Relaxed point defects in Tl4V2O7 (P-3m1)

Each is one defect in a periodic cell, named by the atoms that it adds and removes. Nearby atoms may have rearranged, and its site needn't be the most stable one. Unless it was free, the lattice is the bulk crystal's, which may come from another functional.

V in place of one Tl atom (O28Tl15V9, charge -1, atomic moments summing to 2.7 μB), loosely relaxed in r2SCAN:
52
Lattice="-5.9553 0 7.7339 -5.9553 0 -7.7339 0 -10.3148 0" pbc="T T T"
V -5.956 -0.116 -5.969
O -5.951 -8.613 -5.814
V -5.955 -6.865 -5.812
O -7.416 -0.786 -5.385
O -4.496 -0.789 -5.385
Tl -5.95 -3.4 -4.519
Tl -8.897 -1.768 -3.276
Tl -2.998 -1.777 -3.276
Tl -5.953 -6.872 -2.82
O -7.519 -4.341 -2.541
O -4.392 -4.346 -2.541
O -7.352 -9.494 -2.298
O -4.564 -9.488 -2.302
O -8.943 -6.776 -2.344
O -2.965 -6.779 -2.348
O -5.956 -1.588 -2.314
V -8.89 -5.134 -1.868
V -3.017 -5.136 -1.87
V -5.956 -10.296 -1.758
Tl -5.954 -3.54 -0.764
Tl -9.034 -8.545 -0.611
Tl -2.882 -8.545 -0.611
O -8.687 -5.045 -0.113
O -3.212 -5.049 -0.115
O -5.953 -10.282 0.05
Tl -8.934 -1.666 0.622
Tl -2.975 -1.668 0.621
Tl -5.959 -6.958 0.732
V -8.825 -5.089 1.732
V -3.086 -5.091 1.73
V -5.954 -0.041 1.846
O -10.407 -5.982 1.883
O -1.507 -5.988 1.891
O -8.977 -3.476 2.273
O -2.938 -3.477 2.272
O -7.539 -6.012 2.377
O -4.376 -6.011 2.371
O -7.346 -0.873 2.357
O -4.563 -0.873 2.356
O -5.953 -8.777 2.467
Tl -5.945 -3.347 3.254
Tl -8.852 -8.643 3.369
Tl -3.065 -8.635 3.371
Tl -5.961 -6.762 4.518
O -5.959 -1.667 5.287
O -7.368 -9.547 5.411
O -4.545 -9.548 5.408
O -7.547 -4.334 5.376
O -4.363 -4.334 5.383
V -5.956 -0.068 5.9
Tl -5.957 -3.478 7.062
O -5.955 -0.25 7.66

V in place of one Tl atom (O28Tl15V9, charge +1, atomic moments summing to 2.6 μB), loosely relaxed in r2SCAN:
52
Lattice="-5.9553 0 7.7339 -5.9553 0 -7.7339 0 -10.3148 0" pbc="T T T"
O -5.987 -10.142 -7.643
Tl -6.013 -6.859 -7.06
V -5.882 -10.24 -5.845
O -7.613 -5.991 -5.414
O -4.491 -0.781 -5.414
O -7.264 -0.729 -5.298
O -5.835 -8.615 -5.214
O -4.379 -6.193 -5.152
Tl -6.259 -3.68 -4.338
V -4.78 -7.564 -3.821
Tl -3.083 -1.933 -3.29
Tl -8.971 -1.511 -3.215
O -4.806 -9.113 -2.656
O -3.515 -6.704 -2.511
O -5.823 -1.476 -2.402
O -8.969 -6.78 -2.276
O -4.349 -4.039 -2.257
O -7.532 -9.671 -2.142
O -7.618 -4.291 -2.135
V -5.952 -10.198 -1.887
V -3.153 -5.154 -1.827
V -9.004 -5.178 -1.702
Tl -3.034 -8.556 -0.722
Tl -9.061 -8.575 -0.569
Tl -5.986 -3.286 -0.591
O -5.53 -10.2 -0.134
O -3.124 -5.322 -0.036
O -9.163 -5.279 0.103
Tl -5.956 -6.821 0.604
Tl -9.015 -1.833 0.626
Tl -2.795 -1.651 0.665
V -5.749 -0.014 1.651
V -3.048 -5.18 1.765
V -9.007 -5.254 1.898
O -7.205 -0.818 2.036
O -2.965 -3.553 2.235
O -5.851 -8.739 2.255
O -7.534 -5.944 2.311
O -4.442 -0.859 2.323
O -4.446 -5.914 2.401
O -9.064 -3.636 2.375
Tl -8.306 -9.003 3.083
Tl -5.839 -3.338 3.296
Tl -2.766 -8.34 3.37
Tl -5.843 -6.782 4.478
O -7.389 -9.541 5.405
O -4.598 -9.542 5.43
O -7.613 -4.545 5.399
O -4.448 -4.412 5.438
O -5.966 -1.634 5.567
V -5.988 -10.311 6.016
Tl -6.055 -3.553 7.098

V in place of one Tl atom (O28Tl15V9, charge -4, atomic moments summing to 3.8 μB), loosely relaxed in r2SCAN:
52
Lattice="-5.9553 0 7.7339 -5.9553 0 -7.7339 0 -10.3148 0" pbc="T T T"
O -5.942 -0.012 -7.665
V -5.948 -10.06 -5.776
O -7.491 -6.044 -5.384
O -4.438 -6.03 -5.383
O -7.416 -0.579 -5.368
O -4.487 -0.592 -5.359
V -5.959 -6.995 -5.34
O -5.948 -8.649 -4.602
Tl -5.968 -3.525 -4.322
Tl -8.904 -1.79 -3.243
Tl -3.037 -1.781 -3.241
O -8.916 -6.777 -2.341
O -3.012 -6.787 -2.321
O -7.521 -4.299 -2.288
O -4.387 -4.297 -2.293
O -5.948 -1.679 -2.316
O -7.385 -9.559 -2.151
O -4.498 -9.573 -2.145
V -2.968 -5.154 -1.817
V -8.948 -5.15 -1.819
V -5.947 -0.061 -1.736
Tl -5.953 -3.483 -0.612
Tl -8.892 -8.428 -0.471
Tl -2.993 -8.428 -0.457
O -9.062 -5.115 -0.049
O -2.856 -5.1 -0.046
O -5.954 -0.173 0.067
Tl -5.947 -6.961 0.524
Tl -9.021 -1.611 0.738
Tl -2.878 -1.617 0.736
V -8.948 -5.094 1.79
V -2.967 -5.085 1.793
V -5.95 -0.043 1.851
O -7.445 -5.832 2.192
O -4.488 -5.789 2.193
O -5.939 -8.717 2.288
O -9.073 -3.43 2.33
O -2.806 -3.423 2.338
O -4.557 -0.859 2.42
O -7.347 -0.844 2.426
Tl -5.981 -3.387 3.242
Tl -2.954 -8.656 3.569
Tl -8.947 -8.642 3.582
Tl -5.95 -6.749 4.249
O -7.522 -4.377 5.28
O -4.382 -4.351 5.284
O -7.347 -9.577 5.503
O -4.517 -9.636 5.491
O -5.98 -1.743 5.518
V -5.946 -0.095 6.035
Tl -5.961 -3.632 7.055
Tl -5.934 -7.442 7.419

V in place of one Tl atom (O28Tl15V9, charge -3, atomic moments summing to 2.8 μB), loosely relaxed in r2SCAN:
52
Lattice="-5.9553 0 7.7339 -5.9553 0 -7.7339 0 -10.3148 0" pbc="T T T"
Tl -6.054 -6.795 -7.146
V -5.918 -0.084 -5.932
O -5.953 -8.727 -5.62
O -4.327 -5.99 -5.506
O -7.489 -5.933 -5.423
O -4.456 -0.768 -5.406
O -7.277 -0.817 -5.221
Tl -5.843 -3.784 -4.417
Tl -3.438 -8.275 -4.29
Tl -2.883 -1.798 -3.306
Tl -8.878 -1.465 -3.205
V -7.29 -8.091 -2.975
O -5.507 -8.461 -2.747
O -4.31 -4.287 -2.373
O -8.415 -6.797 -2.328
O -7.428 -4.073 -2.311
O -5.533 -1.303 -2.341
O -2.815 -6.824 -2.173
O -7.664 -9.585 -1.906
V -2.921 -5.159 -1.774
V -8.726 -5.083 -1.845
V -5.808 -10.057 -1.727
Tl -3.241 -8.908 -0.817
Tl -5.742 -3.238 -0.739
Tl -9.126 -8.594 -0.307
O -8.719 -5.201 -0.012
O -2.983 -4.999 0.03
O -0.132 -0.315 0.03
O -5.889 -10.218 0.139
Tl -5.91 -6.911 0.713
Tl -8.818 -1.735 0.67
Tl -2.941 -1.675 0.766
V -8.852 -5.179 1.757
V -2.971 -5.076 1.821
V -5.929 -10.296 1.891
O -4.348 -6.003 2.341
O -8.92 -3.546 2.277
O -7.267 -0.954 2.349
Tl -2.882 -8.42 2.38
O -7.489 -5.966 2.412
O -3.023 -3.473 2.407
O -4.47 -0.726 2.425
O -6.056 -8.685 2.451
Tl -5.863 -3.545 3.331
Tl -5.972 -7.108 4.504
O -5.778 -1.696 5.344
O -7.342 -9.689 5.366
O -4.316 -4.53 5.419
O -7.447 -4.299 5.435
O -4.613 -9.456 5.624
V -5.954 -0.117 5.973
Tl -5.871 -3.528 7.049
